Relaxed structures from a DFT study of an O vacancy holding one H in amorphous In-Ga oxide (In:Ga = 1:1)

They can include metastable forms and reference structures, such as a clean host or a free molecule. Learned potentials proposed many of the starting structures, and made any amorphous part.

A periodic cell (Ga36HIn36O107, charge +1), relaxed in r2SCAN:
180
Lattice="13.2311 0 0 0 13.2311 0 0 0 13.2311" pbc="T T T"
In 3.06 0.742 0.101
Ga 0.868 3.457 0.072
O 3.22 11.782 0.069
O 6.722 3.889 0.188
In 11.246 1.079 0.312
O 6.952 6.696 0.319
In 4.856 10.568 0.342
O 9.13 5.057 0.35
O 4.35 8.585 0.838
In 10.993 4.308 0.867
O 1.908 4.69 0.937
O 12.556 5.568 0.926
O 12.777 2.589 1.044
O 9.273 11.772 1.095
O 4.562 5.773 1.194
Ga 0.276 9.148 1.196
O 1.817 7.619 1.339
Ga 7.654 5.13 1.437
O 6.266 11.605 1.407
O 12.268 13.057 1.533
In 5.995 2.471 1.602
O 11.87 10.108 1.615
O 1.974 0.771 1.876
O 9.75 1.315 1.903
Ga 3.408 4.625 2.03
In 5.639 7.43 2.024
In 7.859 10.342 1.993
O 1.565 10.018 2.211
O 4.061 2.939 2.282
Ga 3.025 8.863 2.292
In 0.745 6.033 2.404
O 4.207 0.086 2.537
In 2.466 11.915 2.639
Ga 9.329 12.861 2.583
Ga 11.079 8.704 2.748
O 4.027 10.435 2.735
Ga 12.087 11.579 2.726
In 0.113 1.181 2.779
O 7.18 3.849 2.789
O 7.202 6.339 2.849
O 12.906 7.962 2.753
O 9.315 9.156 2.751
O 10.378 4.074 2.859
Ga 5.923 12.691 2.897
O 6.684 1.184 3.115
O 6.645 8.984 3.246
Ga 3.256 1.571 3.284
Ga 10.266 2.34 3.373
O 10.364 6.956 3.361
O 2.495 5.318 3.459
O 7.875 12.054 3.494
O 0.428 12.206 3.55
O 4.035 7.846 3.622
O 10.643 12.269 3.754
O 1.596 2.214 4
O 12.846 5.328 4.034
Ga 11.012 5.406 4.027
In 8.471 7.693 4.017
O 11.848 1.773 4.164
Ga 6.668 5 4.205
O 11.79 9.85 4.184
In 5.093 9.805 4.437
Ga 0.025 8.624 4.476
O 5.482 11.975 4.643
O 9.198 1.556 4.664
O 4.868 5.085 4.729
Ga 3.413 6.378 4.696
Ga 7.363 1.81 4.769
O 2.625 12.392 4.801
O 1.542 7.205 4.941
O 4.209 1.58 4.977
O 1.162 9.818 5.249
O 7.741 6.1 5.292
Ga 0.994 11.652 5.347
In 10.886 0.322 5.472
O 6.871 3.461 5.519
Ga 4.167 13.014 5.543
In 7.463 11.964 5.589
Ga 1.393 2.766 5.701
O 10.568 4.785 5.692
Ga 0.188 6.022 5.656
O 9.26 8.764 5.725
O 12.29 7.641 5.784
In 10.763 10.261 5.885
In 4.712 3.389 6.016
O 12.557 12.296 6.043
O 6.908 0.658 6.159
O 3.956 9.724 6.191
O 6.762 10.087 6.213
O 0.172 4.034 6.355
O 9.497 11.96 6.442
In 8.615 4.721 6.511
In 2.271 8.543 6.515
O 3.589 6.854 6.578
O 2.726 3.582 6.715
O 1.413 1.354 6.977
In 11.478 3.364 6.993
Ga 8.04 8.916 7.04
O 11.706 1.289 7.228
O 9.434 2.975 7.311
Ga 0.02 0.197 7.397
O 1.415 11.585 7.35
O 4.407 12.837 7.367
O 0.522 6.47 7.451
Ga 12.585 7.973 7.634
O 11.885 9.837 7.602
In 5.258 9.479 7.731
O 6.718 8.011 7.905
O 4.676 2.507 8.012
In 6.053 0.806 8.144
Ga 2.785 2.156 8.168
O 8.757 5.803 8.248
O 1.056 8.943 8.214
Ga 3.97 6.364 8.324
Ga 9.043 11.733 8.305
In 0.886 4.691 8.378
O 8.862 9.848 8.392
O 5.538 5.366 8.503
Ga 0.083 10.725 8.51
O 7.305 12.265 8.512
In 2.924 12.138 8.67
O 7.094 2.528 8.918
O 12.031 4.337 8.855
Ga 8.921 2.565 8.987
O 11.399 7.583 8.984
H 5.052 10.774 9.001
O 13.069 12.56 9.039
O 4.065 8.17 9.07
O 2.678 5.423 9.183
Ga 5.822 3.779 9.423
In 7.191 6.585 9.377
O 10.469 11.586 9.382
O 2.606 0.764 9.453
O 1.654 3.017 9.467
O 9.479 0.914 9.614
In 10.316 5.913 9.603
In 10.537 9.404 9.622
In 11.422 0.051 10.076
O 9.649 3.742 10.197
O 12.825 9.786 10.214
O 2.261 10.887 10.204
O 5.534 0.31 10.26
In 1.637 8.751 10.253
In 6.396 11.662 10.345
O 8.959 7.517 10.462
Ga 1.321 1.389 10.717
O 12.672 1.615 10.736
O 7.022 4.829 10.749
O 4.804 3.164 10.845
Ga 4.76 8.671 10.798
In 11.787 3.528 10.865
In 2.72 4.177 10.945
O 6.13 7.485 11.048
Ga 8.778 0.47 11.295
O 1.283 7.036 11.345
Ga 5.729 1.66 11.515
O 11.148 5.512 11.457
O 5.498 10.251 11.515
O 8.091 12.009 11.474
O 0.413 4.339 11.719
O 3.808 5.709 11.739
O 3.196 8.815 11.697
O 10.513 10.061 11.728
O 7.621 1.794 11.794
O 1.537 0.012 11.949
In 8.513 3.752 12.003
Ga 12.309 9.821 12.038
Ga 1.917 11.457 11.969
O 10.428 13.161 12.009
O 2.163 2.472 12.239
In 12.81 6.387 12.242
In 7.957 7.907 12.197
In 5.698 5.421 12.36
O 10.553 2.858 12.612
Ga 9.238 11.06 12.633
O 0.625 10.457 12.788
In 2.865 7.104 12.888
O 12.472 8.283 13.053
O 5.065 1.345 13.197
O 8.047 9.668 13.169

A periodic cell (Ga36HIn36O107, charge +1), relaxed in HSE06:
180
Lattice="13.2311 0 0 0 13.2311 0 0 0 13.2311" pbc="T T T"
O 3.244 11.789 0.025
In 3.052 0.74 0.091
Ga 0.87 3.461 0.069
O 6.707 3.869 0.19
In 11.259 1.109 0.31
O 6.917 6.679 0.327
In 4.84 10.555 0.338
O 9.1 5.048 0.354
O 4.343 8.569 0.834
In 10.972 4.348 0.861
O 12.543 5.585 0.925
O 12.794 2.575 1.033
O 1.877 4.649 1.011
O 9.265 11.743 1.078
Ga 0.255 9.15 1.21
O 4.617 5.704 1.27
O 1.818 7.595 1.334
Ga 7.619 5.124 1.437
O 6.255 11.559 1.414
O 12.278 13.072 1.514
In 5.975 2.474 1.616
O 11.868 10.106 1.647
O 1.991 0.749 1.872
O 9.749 1.299 1.883
In 5.615 7.404 2.043
In 7.861 10.319 1.987
Ga 3.398 4.612 2.065
O 1.58 10.016 2.16
O 4.057 2.925 2.313
Ga 3.017 8.846 2.282
In 0.742 6.024 2.408
O 4.206 0.059 2.553
Ga 9.333 12.844 2.552
O 4.011 10.418 2.731
Ga 12.1 11.607 2.699
In 2.469 11.903 2.651
In 0.132 1.188 2.75
O 7.162 3.848 2.784
O 10.403 4.062 2.85
O 12.911 7.97 2.767
Ga 11.072 8.709 2.781
O 9.302 9.14 2.767
O 7.198 6.334 2.856
Ga 5.927 12.678 2.886
O 6.682 1.173 3.107
O 6.63 8.969 3.238
Ga 3.261 1.546 3.293
Ga 10.27 2.324 3.348
O 10.366 6.951 3.375
O 2.488 5.327 3.485
O 7.883 12.045 3.473
O 0.442 12.194 3.533
O 4.02 7.838 3.62
O 10.651 12.271 3.719
O 1.601 2.185 4.009
Ga 11.015 5.396 4.027
O 12.846 5.35 4.045
In 8.466 7.667 4.013
O 11.852 1.745 4.112
Ga 6.662 4.981 4.209
O 11.767 9.827 4.222
In 5.088 9.797 4.412
Ga 0.014 8.617 4.498
O 9.21 1.55 4.65
O 5.494 11.952 4.633
Ga 3.415 6.374 4.714
Ga 7.373 1.79 4.766
O 4.87 5.079 4.753
O 2.636 12.376 4.803
O 4.215 1.554 4.982
O 1.531 7.21 4.973
O 1.166 9.82 5.229
O 7.745 6.073 5.283
Ga 1.002 11.654 5.342
In 10.909 0.306 5.425
O 6.865 3.434 5.507
Ga 4.183 12.991 5.542
In 7.476 11.949 5.556
Ga 1.398 2.768 5.699
O 10.573 4.781 5.691
Ga 0.185 6.024 5.675
O 9.231 8.714 5.738
O 12.289 7.645 5.814
In 10.722 10.187 5.905
In 4.719 3.361 6
O 12.601 12.338 6.032
O 6.925 0.627 6.154
O 3.989 9.691 6.172
O 6.787 10.101 6.239
O 0.18 4.029 6.362
O 9.504 11.928 6.413
In 8.633 4.743 6.521
In 2.279 8.566 6.499
O 3.568 6.857 6.589
O 2.745 3.566 6.701
O 1.413 1.365 6.982
In 11.475 3.384 7.007
Ga 8.037 8.913 7.066
O 11.687 1.315 7.164
O 9.434 3.018 7.339
O 1.449 11.542 7.349
Ga 13.225 0.253 7.379
O 4.42 12.819 7.369
O 0.477 6.441 7.477
O 11.895 9.852 7.599
Ga 12.588 7.962 7.659
In 5.267 9.489 7.725
O 6.721 8.029 7.945
O 4.686 2.491 7.996
In 6.064 0.799 8.141
Ga 2.796 2.167 8.159
O 1.058 8.924 8.195
O 8.739 5.806 8.264
Ga 3.954 6.371 8.33
Ga 9.042 11.738 8.276
In 0.877 4.685 8.397
O 8.916 9.852 8.375
O 5.514 5.37 8.533
Ga 0.103 10.752 8.474
O 7.324 12.28 8.547
In 2.915 12.166 8.659
O 7.09 2.527 8.924
O 12.039 4.315 8.864
Ga 8.915 2.599 9.008
O 11.366 7.619 8.995
H 5.087 10.753 9.013
O 13.06 12.589 8.997
O 4.062 8.184 9.061
O 2.664 5.441 9.205
O 2.603 0.778 9.44
Ga 5.818 3.774 9.43
In 7.162 6.569 9.395
O 10.472 11.645 9.351
O 1.677 3.031 9.462
O 9.5 0.963 9.635
In 10.273 5.962 9.639
In 10.618 9.496 9.578
In 11.433 0.087 10.071
O 9.632 3.777 10.225
In 1.652 8.786 10.219
O 12.845 9.824 10.188
O 2.27 10.909 10.187
O 5.547 0.315 10.267
In 6.413 11.684 10.37
O 8.879 7.429 10.504
Ga 1.325 1.408 10.711
O 12.682 1.649 10.706
O 4.789 3.152 10.837
O 6.979 4.816 10.774
Ga 4.769 8.7 10.775
In 11.784 3.557 10.871
In 2.728 4.171 10.943
O 6.084 7.473 11.06
Ga 8.8 0.479 11.3
O 1.257 7.107 11.339
O 11.175 5.542 11.441
Ga 5.729 1.663 11.525
O 5.523 10.257 11.518
O 8.118 12.015 11.479
O 0.42 4.362 11.73
O 3.201 8.848 11.664
O 10.54 10.088 11.69
O 7.624 1.79 11.797
O 3.755 5.67 11.85
O 1.552 0.027 11.932
In 8.488 3.753 12.011
Ga 12.33 9.831 12.019
Ga 1.92 11.471 11.952
O 10.462 13.211 11.999
O 2.158 2.48 12.233
In 12.818 6.403 12.249
In 7.9 7.881 12.206
In 5.665 5.401 12.391
O 10.572 2.894 12.622
Ga 9.236 11.023 12.622
In 2.827 7.173 12.845
O 0.621 10.487 12.77
O 12.483 8.305 13.047
O 5.046 1.356 13.2
O 8.075 9.629 13.169

A periodic cell (Ga36HIn36O107, net moment 1 μB), relaxed in r2SCAN:
180
Lattice="13.2311 0 0 0 13.2311 0 0 0 13.2311" pbc="T T T"
In 3.002 0.775 0.08
Ga 0.862 3.505 0.073
O 3.109 11.816 0.073
O 6.702 3.92 0.181
In 11.228 1.104 0.298
O 9.123 5.079 0.338
O 6.967 6.725 0.33
In 4.729 10.689 0.632
In 10.998 4.359 0.848
O 12.601 5.566 0.898
O 4.323 8.651 0.908
O 12.771 2.619 1.027
O 1.907 4.7 0.958
O 9.231 11.774 1.117
O 4.542 5.857 1.185
Ga 0.262 9.183 1.219
O 1.834 7.654 1.345
Ga 7.638 5.151 1.421
O 6.279 11.692 1.494
O 12.293 13.098 1.502
In 5.996 2.482 1.582
O 11.862 10.137 1.665
O 1.978 0.813 1.887
O 9.736 1.327 1.895
Ga 3.418 4.671 2.012
In 5.647 7.472 2.03
In 7.843 10.367 2.026
O 4.064 2.978 2.235
O 1.567 10.053 2.236
In 0.754 6.072 2.401
Ga 2.987 8.866 2.387
O 9.286 9.039 2.547
O 4.201 0.093 2.605
Ga 9.277 12.889 2.605
Ga 12.076 11.642 2.708
In 2.428 11.963 2.718
In 0.106 1.229 2.772
O 7.181 3.866 2.777
O 10.406 4.085 2.842
O 7.179 6.345 2.848
O 12.916 7.998 2.779
Ga 11.075 8.726 2.772
O 4.019 10.47 2.79
Ga 5.941 12.74 3.009
O 6.705 1.226 3.101
O 6.631 9.014 3.24
Ga 3.251 1.632 3.255
Ga 10.277 2.351 3.362
O 2.504 5.347 3.45
O 10.399 6.951 3.369
O 7.865 12.076 3.58
O 0.41 12.237 3.564
O 4.041 7.875 3.664
O 10.64 12.317 3.711
O 1.589 2.239 4.005
O 12.875 5.35 4.04
Ga 11.043 5.401 4.029
In 8.484 7.67 3.953
O 11.847 1.783 4.166
Ga 6.665 5.013 4.207
O 11.725 9.83 4.249
Ga 0.003 8.654 4.521
In 5.129 9.825 4.521
O 9.205 1.592 4.659
O 4.867 5.083 4.724
Ga 3.414 6.379 4.698
O 5.462 12.011 4.729
Ga 7.376 1.868 4.753
O 4.202 1.669 4.926
O 1.539 7.246 4.94
O 2.6 12.415 4.852
O 7.755 6.116 5.278
O 1.181 9.837 5.267
Ga 0.967 11.665 5.391
In 10.874 0.304 5.475
O 6.89 3.514 5.521
Ga 4.144 13.121 5.533
O 9.228 8.722 5.631
Ga 1.401 2.74 5.724
O 10.586 4.762 5.679
Ga 0.209 6.047 5.668
O 12.3 7.643 5.829
In 7.432 12.029 5.756
In 4.729 3.405 6.049
In 10.723 10.196 5.999
O 12.542 12.314 6.036
O 6.833 0.771 6.115
O 6.756 10.048 6.175
O 0.181 4.026 6.342
O 4.032 9.698 6.286
O 9.545 11.97 6.432
In 8.636 4.732 6.489
In 2.324 8.561 6.535
O 3.539 6.783 6.555
O 2.735 3.54 6.75
O 1.387 1.347 7.011
In 11.489 3.345 6.992
Ga 8.011 8.816 6.958
O 11.694 1.28 7.239
O 9.434 2.991 7.316
Ga 0.005 0.16 7.427
O 1.347 11.639 7.404
O 4.26 13.179 7.351
O 0.556 6.454 7.467
O 11.952 9.844 7.642
Ga 12.634 7.981 7.677
O 6.689 7.975 7.879
In 5.389 9.668 7.87
O 4.707 2.565 8.077
O 7.223 12.171 8.093
In 6.079 0.754 8.168
Ga 2.83 2.059 8.182
O 8.8 5.814 8.226
O 9.02 9.775 8.166
In 0.93 4.636 8.34
Ga 3.962 6.314 8.281
O 1.098 8.943 8.255
Ga 8.953 11.667 8.292
O 5.545 5.355 8.496
Ga 0.114 10.718 8.669
In 2.939 12.092 8.655
O 12.064 4.323 8.845
H 4.259 10.916 8.763
O 7.097 2.485 8.963
Ga 8.918 2.591 8.989
O 11.411 7.566 8.975
O 3.964 8.086 9.018
O 12.976 12.565 9.081
O 2.671 5.416 9.202
In 7.229 6.561 9.349
Ga 5.789 3.74 9.386
O 2.591 0.699 9.501
O 1.689 2.978 9.475
O 10.293 11.578 9.478
O 9.418 0.928 9.621
In 10.353 5.912 9.597
In 10.524 9.395 9.631
O 6.008 9.918 9.957
In 11.337 0.052 10.075
O 9.675 3.764 10.191
In 1.939 8.726 10.177
O 12.64 9.789 10.245
O 1.953 10.883 10.233
O 5.633 0.274 10.318
O 8.985 7.521 10.464
Ga 4.937 8.554 10.585
Ga 1.279 1.391 10.698
O 12.629 1.628 10.731
O 7.049 4.786 10.715
O 4.804 3.179 10.869
In 11.816 3.555 10.861
In 2.727 4.184 10.96
O 6.183 7.341 11.087
In 6.04 11.618 11.105
Ga 8.712 0.471 11.287
Ga 5.729 1.687 11.532
O 11.22 5.544 11.453
O 1.39 7.247 11.472
O 8.028 12.021 11.487
O 3.525 8.938 11.644
O 0.476 4.405 11.693
O 3.801 5.732 11.766
O 10.409 9.989 11.816
O 7.61 1.812 11.858
O 1.432 0.048 11.981
In 8.521 3.76 11.993
Ga 1.751 11.487 11.997
O 10.368 13.179 12.018
Ga 12.238 9.778 12.062
O 2.139 2.486 12.243
In 12.897 6.436 12.229
In 8.011 7.926 12.211
In 5.725 5.443 12.303
O 10.558 2.895 12.607
Ga 9.17 11.071 12.644
In 3.015 7.245 12.916
O 0.514 10.476 12.862
O 12.426 8.267 13.113
O 7.831 9.744 13.109
O 5.036 1.329 13.198

A periodic cell (Ga36HIn36O107, net moment 1 μB), relaxed in HSE06:
180
Lattice="13.2311 0 0 0 13.2311 0 0 0 13.2311" pbc="T T T"
O 3.156 11.822 0.005
In 3 0.767 0.066
Ga 0.868 3.495 0.069
O 6.682 3.909 0.18
In 11.239 1.132 0.301
O 9.093 5.071 0.34
O 6.928 6.705 0.337
In 4.71 10.682 0.661
In 10.977 4.397 0.844
O 12.577 5.592 0.904
O 4.322 8.642 0.91
O 12.79 2.605 1.021
O 1.871 4.668 1.017
O 9.225 11.746 1.106
O 4.554 5.826 1.233
Ga 0.251 9.192 1.225
O 1.836 7.632 1.344
Ga 7.604 5.151 1.42
O 6.275 11.654 1.505
O 12.307 13.114 1.485
In 5.975 2.49 1.586
O 11.866 10.136 1.693
O 1.998 0.789 1.88
O 9.74 1.31 1.881
Ga 3.401 4.666 2.037
In 7.846 10.349 2.031
In 5.623 7.453 2.052
O 1.591 10.055 2.187
O 4.057 2.973 2.253
In 0.744 6.067 2.408
Ga 2.98 8.847 2.379
O 4.205 0.069 2.622
O 9.283 9.046 2.6
Ga 9.286 12.87 2.584
In 0.127 1.235 2.746
Ga 12.093 11.668 2.679
In 2.434 11.953 2.744
O 7.153 3.875 2.768
O 10.426 4.075 2.833
O 12.924 8.008 2.791
Ga 11.075 8.733 2.804
O 4.006 10.456 2.796
O 7.178 6.351 2.854
Ga 5.955 12.735 3.003
O 6.703 1.227 3.084
O 6.616 9.007 3.238
Ga 3.257 1.615 3.255
Ga 10.286 2.337 3.341
O 10.398 6.949 3.383
O 2.494 5.356 3.471
O 7.873 12.079 3.572
O 0.425 12.225 3.551
O 4.026 7.867 3.664
O 10.655 12.317 3.684
O 1.595 2.214 4.008
Ga 11.042 5.393 4.03
In 8.487 7.654 3.967
O 11.856 1.758 4.119
O 12.87 5.37 4.053
Ga 6.662 5.004 4.211
O 11.71 9.806 4.285
Ga 13.226 8.645 4.542
In 5.133 9.825 4.509
O 9.218 1.595 4.645
Ga 7.388 1.86 4.738
O 4.87 5.082 4.744
Ga 3.414 6.375 4.712
O 5.476 11.996 4.72
O 4.206 1.651 4.923
O 2.611 12.4 4.862
O 1.525 7.248 4.971
O 7.765 6.09 5.271
O 1.182 9.838 5.255
In 10.897 0.294 5.436
Ga 0.974 11.663 5.393
O 6.889 3.498 5.507
Ga 4.162 13.108 5.527
Ga 1.404 2.739 5.72
O 10.588 4.754 5.679
Ga 0.2 6.049 5.688
O 9.2 8.698 5.66
In 7.437 12.029 5.752
O 12.299 7.648 5.857
In 4.735 3.382 6.028
In 10.697 10.15 6.012
O 12.576 12.346 6.025
O 6.834 0.762 6.091
O 6.756 10.065 6.207
O 4.047 9.655 6.26
O 0.189 4.02 6.352
O 9.56 11.95 6.399
In 8.649 4.744 6.499
In 2.319 8.569 6.522
O 3.516 6.781 6.567
O 2.752 3.523 6.733
O 1.391 1.353 7.009
In 11.486 3.359 7.005
Ga 8.003 8.838 6.996
O 11.689 1.3 7.181
O 9.437 3.022 7.343
O 4.295 13.153 7.343
Ga 13.224 0.196 7.412
O 1.364 11.62 7.405
O 0.509 6.43 7.495
O 11.954 9.859 7.645
Ga 12.63 7.976 7.701
O 6.694 7.985 7.912
In 5.365 9.642 7.86
O 4.715 2.559 8.056
O 7.269 12.221 8.081
In 6.093 0.762 8.156
Ga 2.835 2.073 8.171
O 8.781 5.803 8.244
O 1.099 8.926 8.24
O 9.041 9.801 8.175
Ga 3.942 6.31 8.288
Ga 8.981 11.697 8.262
In 0.911 4.628 8.358
O 5.523 5.357 8.523
Ga 0.136 10.743 8.646
In 2.946 12.105 8.639
H 4.231 10.891 8.728
O 12.067 4.3 8.854
O 7.096 2.489 8.961
Ga 8.915 2.617 9.01
O 11.371 7.603 8.985
O 3.954 8.084 9.02
O 12.972 12.592 9.054
O 2.655 5.412 9.212
Ga 5.78 3.731 9.385
In 7.203 6.541 9.365
O 10.316 11.633 9.448
O 2.593 0.706 9.477
O 1.703 2.982 9.471
O 9.441 0.966 9.643
In 10.312 5.954 9.632
In 10.593 9.483 9.589
O 5.972 9.943 9.947
In 11.356 0.088 10.08
O 9.661 3.79 10.221
In 1.934 8.741 10.162
O 12.678 9.814 10.227
O 1.969 10.888 10.217
O 5.651 0.273 10.318
O 8.911 7.426 10.505
Ga 4.926 8.571 10.579
Ga 1.288 1.399 10.686
O 12.643 1.659 10.713
O 7.011 4.775 10.736
O 4.79 3.158 10.853
In 11.811 3.579 10.868
In 2.727 4.175 10.956
O 6.139 7.337 11.095
In 6.066 11.629 11.096
Ga 8.733 0.474 11.296
O 11.249 5.57 11.436
Ga 5.731 1.684 11.533
O 1.374 7.275 11.459
O 8.052 12.021 11.501
O 3.51 8.935 11.633
O 0.479 4.412 11.708
O 3.761 5.693 11.843
O 10.443 10.021 11.77
O 7.615 1.809 11.855
O 1.453 0.053 11.959
In 8.497 3.76 12.001
Ga 12.263 9.789 12.043
Ga 1.763 11.492 11.977
O 10.401 13.227 12.012
O 2.14 2.487 12.239
In 12.908 6.443 12.241
In 7.96 7.888 12.221
In 5.697 5.431 12.317
O 10.576 2.929 12.622
Ga 9.171 11.029 12.641
In 2.992 7.274 12.897
O 0.511 10.508 12.851
O 12.449 8.288 13.1
O 7.876 9.697 13.12
O 5.022 1.341 13.196

A periodic cell (Ga36HIn36O107, charge -1), relaxed in r2SCAN:
180
Lattice="13.2311 0 0 0 13.2311 0 0 0 13.2311" pbc="T T T"
In 3.019 0.766 0.113
Ga 0.87 3.49 0.082
O 6.692 3.913 0.179
In 11.215 1.105 0.292
O 9.116 5.073 0.335
O 6.955 6.717 0.319
In 4.798 10.707 0.278
O 2.988 11.793 0.29
In 11 4.362 0.849
O 12.595 5.577 0.906
O 4.322 8.725 0.93
O 12.756 2.628 1.025
O 1.9 4.692 0.971
O 9.181 11.788 1.101
O 4.517 5.889 1.177
Ga 0.249 9.168 1.226
Ga 7.624 5.146 1.413
O 1.838 7.658 1.351
O 12.295 13.1 1.481
In 5.992 2.466 1.582
O 6.176 11.582 1.578
O 11.841 10.13 1.664
O 1.969 0.886 1.888
O 9.73 1.325 1.892
Ga 3.418 4.683 2.015
In 5.63 7.501 2.033
In 7.807 10.362 2.037
O 4.075 2.995 2.244
O 1.515 10.03 2.276
In 0.76 6.08 2.403
Ga 3.001 8.916 2.394
O 4.186 0.129 2.594
O 9.279 9.065 2.573
Ga 9.266 12.88 2.602
Ga 12.082 11.642 2.687
In 2.449 11.949 2.653
In 0.102 1.225 2.775
O 7.185 3.851 2.773
O 10.406 4.083 2.841
O 7.154 6.334 2.833
O 12.896 7.987 2.784
Ga 11.063 8.73 2.784
O 3.947 10.459 2.947
Ga 5.895 12.713 3.007
O 6.699 1.2 3.092
Ga 3.234 1.651 3.263
O 6.646 8.981 3.285
Ga 10.271 2.348 3.359
O 10.378 6.947 3.356
O 2.499 5.337 3.463
O 0.417 12.245 3.532
O 7.87 12.07 3.59
O 4.052 7.846 3.654
O 10.65 12.326 3.692
In 8.461 7.673 3.943
O 1.576 2.258 4.018
Ga 11.039 5.407 4.025
O 12.871 5.359 4.04
O 11.843 1.784 4.164
Ga 6.663 5.005 4.197
O 11.733 9.836 4.25
Ga 0.022 8.668 4.511
In 5.128 9.825 4.538
O 9.201 1.591 4.656
Ga 7.368 1.861 4.737
O 4.87 5.079 4.73
Ga 3.42 6.381 4.693
O 5.457 12.035 4.755
O 2.58 12.479 4.834
O 4.197 1.688 4.932
O 1.54 7.262 4.937
O 7.763 6.102 5.262
O 1.177 9.85 5.296
Ga 0.982 11.682 5.36
In 10.882 0.297 5.469
O 6.895 3.512 5.512
Ga 4.128 13.136 5.542
O 9.245 8.693 5.629
Ga 1.408 2.747 5.736
O 10.591 4.762 5.677
Ga 0.21 6.062 5.663
In 7.436 12.041 5.746
O 12.307 7.658 5.827
In 10.723 10.176 5.997
O 12.569 12.328 6.021
O 6.836 0.787 6.118
In 4.732 3.41 6.057
O 6.773 10.045 6.159
O 0.183 4.032 6.341
O 4.043 9.7 6.316
O 9.564 11.962 6.42
In 8.638 4.72 6.478
In 2.332 8.569 6.545
O 3.53 6.778 6.556
O 2.736 3.552 6.766
Ga 8.019 8.804 6.942
O 1.391 1.36 7.027
In 11.499 3.341 6.989
O 11.705 1.275 7.237
O 9.447 2.986 7.311
Ga 0.024 0.152 7.428
O 1.353 11.651 7.424
O 4.237 13.211 7.362
O 0.56 6.457 7.465
O 11.959 9.845 7.639
Ga 12.646 7.986 7.678
O 6.7 7.949 7.845
In 5.424 9.681 7.864
O 7.234 12.166 8.04
O 4.713 2.574 8.081
O 9.032 9.767 8.148
In 6.085 0.747 8.17
Ga 2.844 2.046 8.188
O 8.81 5.793 8.221
In 0.947 4.632 8.329
Ga 3.964 6.32 8.284
O 1.107 8.949 8.272
Ga 8.955 11.66 8.279
O 5.546 5.355 8.498
Ga 0.11 10.719 8.666
In 2.943 12.085 8.693
O 12.078 4.317 8.845
H 4.231 10.902 8.775
O 7.107 2.498 8.942
Ga 8.925 2.589 8.984
O 11.412 7.566 8.966
O 3.967 8.086 9.018
O 12.976 12.566 9.087
O 2.672 5.424 9.208
In 7.239 6.559 9.333
Ga 5.795 3.737 9.382
O 2.6 0.701 9.518
O 1.7 2.979 9.481
O 10.3 11.578 9.458
O 9.413 0.919 9.604
In 10.364 5.906 9.592
In 10.525 9.396 9.627
O 6.036 9.931 9.888
In 11.335 0.056 10.07
O 9.687 3.756 10.19
In 1.968 8.733 10.193
O 12.636 9.797 10.243
O 5.683 0.266 10.289
O 1.978 10.883 10.314
O 8.997 7.509 10.455
Ga 4.975 8.583 10.557
Ga 1.295 1.395 10.714
O 12.642 1.624 10.746
O 7.062 4.783 10.711
O 4.816 3.175 10.868
In 11.829 3.554 10.863
In 2.731 4.185 10.964
O 6.198 7.343 11.067
In 5.982 11.592 11.184
Ga 8.692 0.436 11.263
O 11.236 5.546 11.447
O 8.03 11.983 11.448
Ga 5.734 1.665 11.51
O 1.406 7.261 11.494
O 3.565 8.91 11.643
O 0.483 4.4 11.704
O 7.617 1.799 11.848
O 3.803 5.727 11.772
O 10.403 9.987 11.804
O 1.477 0.052 11.994
In 8.523 3.744 11.991
O 10.364 13.192 12.002
Ga 12.227 9.771 12.06
Ga 1.741 11.489 12.078
In 12.915 6.433 12.236
In 8.022 7.904 12.206
O 2.152 2.488 12.252
In 5.729 5.439 12.285
O 10.557 2.902 12.605
Ga 9.146 11.051 12.638
In 3.048 7.254 12.943
O 0.472 10.483 12.888
O 12.415 8.26 13.109
O 7.867 9.701 13.133
O 5.044 1.32 13.185
